Relaxed structures: Pnma GeS(100) on F-43m BP(100)

5 cells of GeS(100) on 8 of BP(100), with [001] along [001]; the film is strained by +2.7% and +0.5% in the plane and −0.7% along its normal. The learned potential PET-MAD placed the film on the substrate, for up to three pairs of terminations. DFT then relaxed up to 6 Å on each side of the interface, with the rest of the substrate held and the rest of the film rigid, and the same atoms of each slab alone.

The interface (80 B, 50 Ge, 80 P and 50 S atoms), relaxed in r2SCAN+rVV10:
260
Lattice="3.201 3.201 0 -12.8041 12.8041 0 0 0 60.48" pbc="T T F"
B 3.195 3.197 6.674
B -0.006 6.398 6.674
B -3.207 9.599 6.674
B -6.408 12.8 6.674
P -0.001 1.741 6.948
P -3.202 4.942 6.948
P -6.403 8.143 6.948
P -9.604 11.344 6.948
P 0.002 4.653 6.951
P -3.199 7.854 6.951
P -6.4 11.055 6.951
P -9.601 14.256 6.951
B -1.598 1.602 8.147
B 1.6 1.599 8.144
B -4.799 4.803 8.147
B -1.601 4.8 8.144
B -8 8.004 8.147
B -4.802 8.001 8.144
B -11.201 11.205 8.147
B -8.003 11.203 8.144
P -1.596 3.201 9.29
P 1.599 3.201 9.289
P -4.797 6.402 9.29
P -1.602 6.402 9.289
P -7.998 9.603 9.29
P -4.803 9.603 9.289
P -11.199 12.804 9.29
P -8.004 12.804 9.289
B 0 0 10.414
B -3.201 3.201 10.414
B 0.001 3.202 10.415
B -6.402 6.402 10.414
B -3.2 6.403 10.415
B -9.603 9.603 10.414
B -6.401 9.604 10.415
B -9.602 12.805 10.415
P 0 1.601 11.545
P -3.201 4.802 11.545
P 0 4.802 11.545
P -6.402 8.003 11.545
P -3.201 8.003 11.545
P -9.603 11.204 11.545
P -6.402 11.204 11.545
P -9.603 14.405 11.545
B -1.601 1.601 12.677
B 1.601 1.601 12.677
B -4.802 4.802 12.677
B -1.6 4.802 12.677
B -8.003 8.003 12.677
B -4.802 8.003 12.677
B -11.204 11.204 12.677
B -8.003 11.204 12.677
P -1.601 3.201 13.809
P 1.601 3.201 13.809
P -4.802 6.402 13.809
P -1.601 6.402 13.809
P -8.003 9.603 13.809
P -4.802 9.603 13.809
P -11.204 12.804 13.809
P -8.003 12.804 13.809
B 0 0 14.941
B -3.201 3.201 14.941
B 0 3.201 14.941
B -6.402 6.402 14.941
B -3.201 6.402 14.941
B -9.603 9.603 14.941
B -6.402 9.603 14.941
B -9.603 12.804 14.941
P 0 1.601 16.072
P -3.201 4.802 16.072
P 0 4.802 16.072
P -6.402 8.003 16.072
P -3.201 8.003 16.072
P -9.603 11.204 16.072
P -6.402 11.204 16.072
P -9.603 14.405 16.072
B -1.601 1.601 17.204
B 1.601 1.601 17.204
B -4.802 4.802 17.204
B -1.6 4.802 17.204
B -8.003 8.003 17.204
B -4.802 8.003 17.204
B -11.204 11.204 17.204
B -8.003 11.204 17.204
P -1.601 3.201 18.336
P 1.601 3.201 18.336
P -4.802 6.402 18.336
P -1.601 6.402 18.336
P -8.003 9.603 18.336
P -4.802 9.603 18.336
P -11.204 12.804 18.336
P -8.003 12.804 18.336
B 0 0 19.467
B -3.201 3.201 19.467
B 0 3.201 19.467
B -6.402 6.402 19.467
B -3.201 6.402 19.467
B -9.603 9.603 19.467
B -6.402 9.603 19.467
B -9.603 12.804 19.467
P 0 1.601 20.599
P -3.201 4.802 20.599
P 0 4.802 20.599
P -6.402 8.003 20.599
P -3.201 8.003 20.599
P -9.603 11.204 20.599
P -6.402 11.204 20.599
P -9.603 14.405 20.599
B -1.601 1.601 21.731
B 1.601 1.601 21.731
B -4.802 4.802 21.731
B -1.6 4.802 21.731
B -8.003 8.003 21.731
B -4.802 8.003 21.731
B -11.204 11.204 21.731
B -8.003 11.204 21.731
P -1.592 3.208 22.863
P 1.595 3.192 22.869
P -4.805 6.398 22.864
P -1.596 6.402 22.871
P -7.998 9.6 22.863
P -4.808 9.609 22.863
P -11.214 12.808 22.865
P -8.002 12.802 22.858
B -3.176 3.202 23.997
B 0.002 3.198 24.014
B 3.187 3.194 24.006
B -6.411 6.414 23.989
B -3.204 6.406 23.999
B -6.403 9.607 24.008
B -9.61 12.808 23.981
B -6.399 12.79 23.983
P -0.028 1.592 25.147
P -3.188 4.795 25.129
P 0.045 4.809 25.143
P -6.405 8.007 25.141
P -3.239 8.02 25.114
P -9.604 11.196 25.08
P -9.609 14.393 25.143
P -6.399 11.206 25.152
B 1.546 1.59 26.246
B -1.523 4.806 26.248
B -1.641 8.017 26.197
B -11.156 11.182 26.233
B -8.056 11.208 26.235
B -7.979 8.005 26.295
B -4.825 8.026 26.298
B -1.587 1.594 26.372
P -1.683 6.421 27.318
P -11.156 12.788 27.331
P -4.834 6.381 27.356
P -7.969 9.644 27.392
P -8.032 12.79 27.391
P 1.575 3.115 27.473
P -1.487 3.268 27.479
P -4.846 9.621 27.486
B -3.242 6.166 28.387
B -9.618 12.984 28.43
B -6.455 9.939 28.542
B 0.057 3.142 28.688
Ge -3.26 4.112 28.704
Ge -6.379 12.034 28.921
Ge -9.48 15.123 28.894
Ge -6.364 6.435 29.219
S -0.115 1.562 29.847
S -3.019 7.312 29.837
S -9.883 11.742 29.754
S -6.866 8.99 30.09
Ge 0.675 4.564 30.274
S -2.888 3.488 30.768
S -6.768 12.257 31.255
S -9.636 14.645 31.505
Ge -4.453 7.193 31.847
Ge -9.101 12.35 31.869
Ge -6.662 9.972 32.226
Ge 0.947 1.595 32.311
S 0.57 3.918 32.392
S -4.376 9.486 32.434
S -2.238 6.721 32.91
Ge -2.167 4.598 33.477
Ge -1.641 1.936 35.373
Ge -4.202 4.496 35.373
Ge -6.763 7.057 35.373
Ge -9.323 9.618 35.373
Ge -11.884 12.179 35.373
S 1.711 2.729 35.677
S -0.85 5.29 35.677
S -3.411 7.851 35.677
S -5.972 10.411 35.677
S -8.533 12.972 35.677
S -1.169 2.405 37.717
S -3.73 4.966 37.717
S -6.291 7.527 37.717
S -8.851 10.088 37.717
S -11.412 12.648 37.717
Ge 1.24 2.251 38.023
Ge -1.321 4.811 38.023
Ge -3.882 7.372 38.023
Ge -6.443 9.933 38.023
Ge -9.004 12.494 38.023
Ge 0.808 4.411 40.6
Ge -1.753 6.972 40.6
Ge -4.314 9.533 40.6
Ge -6.874 12.094 40.6
Ge -9.435 14.655 40.6
S 0.015 1.058 40.906
S -2.546 3.619 40.906
S -5.107 6.179 40.906
S -7.667 8.74 40.906
S -10.228 11.301 40.906
S 0.333 3.941 42.945
S -2.228 6.502 42.945
S -4.789 9.062 42.945
S -7.349 11.623 42.945
S -9.91 14.184 42.945
Ge 0.485 1.534 43.249
Ge -2.075 4.095 43.249
Ge -4.636 6.656 43.249
Ge -7.197 9.216 43.249
Ge -9.758 11.777 43.249
Ge -1.641 1.936 45.823
Ge -4.202 4.496 45.823
Ge -6.763 7.057 45.823
Ge -9.323 9.618 45.823
Ge -11.884 12.179 45.823
S 1.711 2.729 46.127
S -0.85 5.29 46.127
S -3.411 7.851 46.127
S -5.972 10.411 46.127
S -8.533 12.972 46.127
S -1.169 2.405 48.167
S -3.73 4.966 48.167
S -6.291 7.527 48.167
S -8.851 10.088 48.167
S -11.412 12.648 48.167
Ge 1.24 2.251 48.473
Ge -1.321 4.811 48.473
Ge -3.882 7.372 48.473
Ge -6.443 9.933 48.473
Ge -9.004 12.494 48.473
Ge 0.75 4.311 51.154
Ge -1.811 6.872 51.154
Ge -4.372 9.433 51.154
Ge -6.933 11.994 51.154
Ge -9.493 14.555 51.154
S -0.042 0.96 51.458
S -2.603 3.521 51.458
S -5.164 6.082 51.458
S -7.725 8.643 51.458
S -10.286 11.204 51.458
S 0.27 3.831 53.473
S -2.291 6.391 53.473
S -4.851 8.952 53.473
S -7.412 11.513 53.473
S -9.973 14.074 53.473
Ge 0.416 1.42 53.784
Ge -2.144 3.981 53.784
Ge -4.705 6.542 53.784
Ge -7.266 9.103 53.784
Ge -9.827 11.663 53.784

The strained slab of Pnma GeS(100) alone (50 Ge and 50 S atoms), relaxed in r2SCAN+rVV10:
100
Lattice="3.201 3.201 0 -12.8041 12.8041 0 0 0 38.4" pbc="T T F"
Ge 0.797 4.335 7.372
Ge -1.764 6.897 7.374
Ge -4.324 9.456 7.374
Ge -6.886 12.017 7.373
Ge -9.447 14.578 7.373
S 0.003 0.981 7.666
S -2.558 3.541 7.665
S -5.118 6.103 7.664
S -7.68 8.662 7.666
S -10.241 11.223 7.665
S 0.335 3.873 9.692
S -2.227 6.434 9.693
S -4.787 8.994 9.693
S -7.348 11.556 9.692
S -9.909 14.115 9.692
Ge 0.485 1.464 9.993
Ge -2.075 4.024 9.992
Ge -4.636 6.584 9.992
Ge -7.197 9.146 9.992
Ge -9.758 11.706 9.992
Ge -1.6 1.944 12.648
Ge -4.16 4.505 12.648
Ge -6.721 7.066 12.648
Ge -9.282 9.627 12.648
Ge -11.843 12.187 12.648
S 1.752 2.737 12.952
S -0.809 5.298 12.952
S -3.37 7.859 12.952
S -5.931 10.42 12.952
S -8.491 12.981 12.952
S -1.128 2.414 14.992
S -3.688 4.974 14.992
S -6.249 7.535 14.992
S -8.81 10.096 14.992
S -11.371 12.657 14.992
Ge 1.281 2.259 15.297
Ge -1.28 4.82 15.297
Ge -3.841 7.381 15.297
Ge -6.401 9.942 15.297
Ge -8.962 12.502 15.297
Ge 0.849 4.42 17.875
Ge -1.712 6.981 17.875
Ge -4.272 9.541 17.875
Ge -6.833 12.102 17.875
Ge -9.394 14.663 17.875
S 0.056 1.066 18.18
S -2.505 3.627 18.18
S -5.065 6.188 18.18
S -7.626 8.749 18.18
S -10.187 11.309 18.18
S 0.374 3.949 20.22
S -2.187 6.51 20.22
S -4.747 9.071 20.22
S -7.308 11.632 20.22
S -9.869 14.193 20.22
Ge 0.527 1.542 20.523
Ge -2.034 4.103 20.523
Ge -4.595 6.664 20.523
Ge -7.156 9.225 20.523
Ge -9.717 11.786 20.523
Ge -1.6 1.944 23.098
Ge -4.16 4.505 23.098
Ge -6.721 7.066 23.098
Ge -9.282 9.627 23.098
Ge -11.843 12.187 23.098
S 1.752 2.737 23.402
S -0.809 5.298 23.402
S -3.37 7.859 23.402
S -5.931 10.42 23.402
S -8.491 12.981 23.402
S -1.128 2.414 25.442
S -3.688 4.974 25.442
S -6.249 7.535 25.442
S -8.81 10.096 25.442
S -11.371 12.657 25.442
Ge 1.281 2.259 25.747
Ge -1.28 4.82 25.747
Ge -3.841 7.381 25.747
Ge -6.401 9.942 25.747
Ge -8.962 12.502 25.747
Ge 0.791 4.32 28.428
Ge -1.77 6.881 28.428
Ge -4.33 9.441 28.428
Ge -6.891 12.002 28.428
Ge -9.452 14.563 28.428
S -0.001 0.969 28.733
S -2.562 3.53 28.733
S -5.123 6.09 28.733
S -7.683 8.651 28.733
S -10.244 11.212 28.733
S 0.311 3.839 30.747
S -2.249 6.4 30.747
S -4.81 8.961 30.747
S -7.371 11.522 30.747
S -9.932 14.082 30.747
Ge 0.458 1.429 31.058
Ge -2.103 3.989 31.058
Ge -4.664 6.55 31.058
Ge -7.225 9.111 31.058
Ge -9.786 11.672 31.058
